Relaxed crystal structures

AlO(CO3) (Ama2), relaxed in r2SCAN+rVV10:
{"group": "Ama2", "cell": {"a": 7.096, "b": 7.712, "c": 5.314}, "sites": [["Al", "4b", 0.25, 0.0437, 0], ["C", "4b", 0.25, 0.4065, 0.0216], ["O", "4a", 0, 0, 0.9789], ["O", "4b", 0.25, 0.0464, 0.6519], ["O", "4b", 0.25, 0.2594, 0.1334], ["O", "4b", 0.25, 0.4118, 0.7828]]}

AlO(CO3) (Pbam), relaxed in r2SCAN+rVV10:
{"group": "Pbam", "cell": {"a": 8.754, "b": 9.533, "c": 3.547}, "sites": [["Al", "4g", 0.1515, 0.0553, 0], ["C", "4g", 0.8554, 0.214, 0], ["O", "4h", 0.0839, 0.0082, 0.5], ["O", "4g", -0.0024, 0.1841, 0], ["O", "4g", 0.7543, 0.1179, 0], ["O", "4g", 0.8186, 0.3446, 0]]}

AlO(CO3) (P-3), relaxed in r2SCAN+rVV10:
{"group": "P-3", "cell": {"a": 4.686, "c": 18.625}, "sites": [["Al", "2d", "1/3", "2/3", 0.203], ["Al", "2d", "1/3", "2/3", 0.3829], ["C", "2d", "2/3", "1/3", 0.1676], ["C", "2d", "2/3", "1/3", 0.4184], ["O", "2d", "1/3", "2/3", 0.293], ["O", "6g", 0.9509, 0.5924, 0.1672], ["O", "6g", 0.9509, 0.3581, 0.4188], ["O", "2c", 0, 0, 0.0324]]}

AlO(CO3) (P-1), relaxed in r2SCAN+rVV10:
{"group": "P-1", "cell": {"a": 4.845, "b": 4.809, "c": 46.214, "alpha": 92.64, "beta": 85.48, "gamma": 120.92}, "sites": [["Al", "2i", 0.3293, 0.6643, 0.0054], ["Al", "2i", -0.0291, 0.0042, 0.0409], ["Al", "2i", 0.631, 0.3321, 0.0522], ["Al", "2i", 0.2665, 0.6812, 0.0903], ["Al", "2i", -0.0875, -0.0264, 0.0969], ["Al", "2i", 0.6611, 0.3218, 0.1343], ["O", "2i", 0.3438, 0.3313, 0.0229], ["O", "2i", 0.6493, 0.0288, 0.0235], ["O", "2i", 0.9564, 0.6402, 0.0234], ["O", "2i", 0.2541, 0.0033, 0.0702], ["O", "2i", -0.0436, 0.308, 0.0702], ["O", "2i", 0.63, 0.6856, 0.0697], ["O", "2i", -0.064, 0.666, 0.115], ["O", "2i", 0.5692, 0.9643, 0.1158], ["O", "2i", 0.2307, 0.3196, 0.1197], ["C", "2i", 0.1795, 0.3343, 0.1488], ["O", "2i", 0.4001, 0.3485, 0.1628], ["O", "2i", -0.0662, 0.3266, 0.16], ["C", "2i", 0.5182, 0.1086, 0.2141], ["O", "2i", 0.3783, 0.8621, 0.202], ["O", "2i", 0.6622, 0.354, 0.2262], ["C", "2i", 0.7381, 0.8723, 0.2643], ["O", "2i", 0.0053, 0.0025, 0.2553], ["O", "2i", 0.4708, 0.7498, 0.2732], ["C", "2i", 0.9446, 0.3782, 0.3146], ["O", "2i", 0.8179, 0.4996, 0.3051], ["O", "2i", 0.0631, 0.2486, 0.3242], ["C", "2i", 0.4144, 0.145, 0.365], ["O", "2i", 0.2957, 0.8848, 0.3553], ["O", "2i", 0.5415, 0.4051, 0.3747], ["C", "2i", 0.6272, 0.9077, 0.4152], ["O", "2i", 0.8938, 1.0405, 0.406], ["O", "2i", 0.3609, 0.7798, 0.4244], ["O", "2i", 0.6778, 0.4722, 0.4542], ["O", "2i", 0.8087, 0.3665, 0.4673], ["O", "2i", 0.8684, 0.9429, 0.5062]]}

AlO(CO3) (Pm), relaxed in r2SCAN+rVV10:
{"group": "Pm", "cell": {"a": 4.622, "b": 10.435, "c": 7.877, "beta": 91.2}, "sites": [["Al", "2c", 0, 0.1582, 0], ["Al", "2c", 0.5001, 0.3415, 0.4998], ["C", "2c", 0.0215, 0.262, 0.6662], ["C", "2c", 0.5211, 0.2373, 0.1665], ["O", "1a", 0.7145, 0, 0.4233], ["O", "1a", 0.9458, 0, 0.0068], ["O", "1a", 0.9717, 0, 0.4527], ["O", "1b", 0.4475, 0.5, 0.5057], ["O", "2c", 0.2967, 0.257, 0.6546], ["O", "2c", 0.3687, 0.1991, 0.0391], ["O", "2c", 0.3988, 0.2702, 0.3031], ["O", "2c", 0.7965, 0.2425, 0.1549], ["O", "2c", 0.8688, 0.3003, 0.5389], ["O", "2c", 0.8993, 0.2289, 0.8028]]}

AlO(CO3) (P-1), relaxed in r2SCAN+rVV10:
{"group": "P-1", "cell": {"a": 4.748, "b": 5.147, "c": 35.777, "alpha": 83.74, "beta": 93.45, "gamma": 89.84}, "sites": [["Al", "2i", 0.7605, 0.4522, 0.0204], ["Al", "2i", 0.2585, 0.9531, 0.0198], ["Al", "2i", 0.2843, 0.5448, 0.0763], ["Al", "2i", 0.7777, 0.0328, 0.0789], ["Al", "2i", 0.2774, -0.0258, 0.1176], ["Al", "2i", 0.7895, 0.4188, 0.1202], ["O", "2i", 0.0563, 0.2493, 0.0003], ["O", "2i", 0.6095, 0.0928, 0.0304], ["O", "2i", 0.4164, 0.5971, 0.0292], ["O", "2i", 0.125, 0.8928, 0.0685], ["O", "2i", 0.9327, 0.4062, 0.0678], ["O", "2i", 0.5947, 0.7336, 0.0984], ["O", "2i", 0.4761, 0.2448, 0.0969], ["O", "2i", 0.9451, 0.0964, 0.1258], ["O", "2i", 0.1539, 0.5751, 0.1316], ["C", "2i", 0.3834, 0.5981, 0.1569], ["O", "2i", 0.4089, 0.8274, 0.1656], ["O", "2i", 0.5656, 0.4194, 0.1632], ["C", "2i", 0.7632, 0.1002, 0.2437], ["O", "2i", 0.8295, 0.9574, 0.2228], ["O", "2i", 0.697, 0.2433, 0.2647], ["C", "2i", 0.25, 0.5988, 0.2448], ["O", "2i", 0.1702, 0.4551, 0.2237], ["O", "2i", 0.3303, 0.7423, 0.2658], ["C", "2i", 0.803, 0.5277, 0.337], ["O", "2i", 0.839, 0.7019, 0.3144], ["O", "2i", 0.7677, 0.353, 0.3596], ["C", "2i", 0.2944, 0.0246, 0.3351], ["O", "2i", 0.2358, 0.2103, 0.3146], ["O", "2i", 0.3523, 0.8399, 0.3557], ["C", "2i", 0.8385, -0.0435, 0.4382], ["O", "2i", 0.8439, 0.8111, 0.4156], ["O", "2i", 0.8333, 0.1018, 0.4608], ["O", "2i", 0.3066, 0.2396, 0.4093], ["O", "2i", 0.3309, 0.4463, 0.422], ["O", "2i", 0.5979, 0.5738, 0.4984]]}

AlO(CO3) (P-1), relaxed in r2SCAN+rVV10:
{"group": "P-1", "cell": {"a": 4.851, "b": 4.822, "c": 43.706, "alpha": 93.98, "beta": 82.9, "gamma": 121.05}, "sites": [["Al", "2i", 0.3272, 0.6642, 0.0058], ["Al", "2i", -0.0468, 0.0041, 0.0434], ["Al", "2i", 0.6092, 0.3323, 0.0555], ["Al", "2i", 0.2281, 0.6815, 0.0958], ["Al", "2i", -0.1285, -0.0267, 0.1029], ["Al", "2i", 0.6051, 0.3216, 0.1427], ["O", "2i", 0.334, 0.3311, 0.0243], ["O", "2i", 0.6392, 0.0289, 0.025], ["O", "2i", 0.9464, 0.6401, 0.0249], ["O", "2i", 0.2244, 0.0036, 0.0746], ["O", "2i", -0.0733, 0.308, 0.0746], ["O", "2i", 0.6006, 0.6858, 0.074], ["O", "2i", -0.1127, 0.6659, 0.1221], ["O", "2i", 0.52, 0.9641, 0.123], ["O", "2i", 0.1798, 0.3193, 0.127], ["C", "2i", 0.1184, 0.3361, 0.1579], ["O", "2i", 0.3341, 0.3535, 0.1728], ["O", "2i", -0.1328, 0.3271, 0.1698], ["C", "2i", 0.5326, -0.0333, 0.2253], ["O", "2i", 0.2893, 0.8525, 0.2146], ["O", "2i", 0.7781, 0.0816, 0.2358], ["C", "2i", 0.7235, 0.5801, 0.2734], ["O", "2i", -0.0239, -0.2849, 0.2826], ["O", "2i", 0.471, 0.4447, 0.2642], ["C", "2i", 0.9193, 0.2066, 0.3216], ["O", "2i", 0.6675, 0.0744, 0.3122], ["O", "2i", 0.1683, 0.3414, 0.3314], ["C", "2i", 0.6136, 0.45, 0.3749], ["O", "2i", 0.4652, 1.1938, 0.3858], ["O", "2i", 0.7652, 0.7034, 0.3636], ["C", "2i", 0.9248, 1.1874, 0.4232], ["O", "2i", 0.7829, -0.0818, 0.4306], ["O", "2i", 0.0669, 0.4578, 0.416], ["O", "2i", 0.5142, 0.5025, 0.4861], ["O", "2i", 0.8389, 0.1654, 0.4947], ["O", "2i", 0.1884, -0.1653, 0.4775]]}

AlO(CO3) (P-1), relaxed in r2SCAN+rVV10:
{"group": "P-1", "cell": {"a": 5.844, "b": 5.892, "c": 8.138, "alpha": 86.68, "beta": 79.68, "gamma": 81.92}, "sites": [["Al", "2i", 0.0419, 0.3318, 0.3498], ["Al", "2i", 0.1723, 0.3766, 0.9153], ["C", "2i", 0.0057, 0.1466, 0.6921], ["C", "2i", 0.4563, 0.6083, 0.6918], ["O", "2i", 0.001, 0.3335, 0.5973], ["O", "2i", 0.0585, 0.4047, 0.128], ["O", "2i", 0.0916, 0.0155, 0.3418], ["O", "2i", 0.1088, 0.1346, 0.8207], ["O", "2i", 0.2819, 0.6674, 0.6188], ["O", "2i", 0.3556, 0.3101, 0.3593], ["O", "2i", 0.451, 0.0822, 0.0389], ["O", "2i", 0.4427, 0.4637, 0.8217]]}
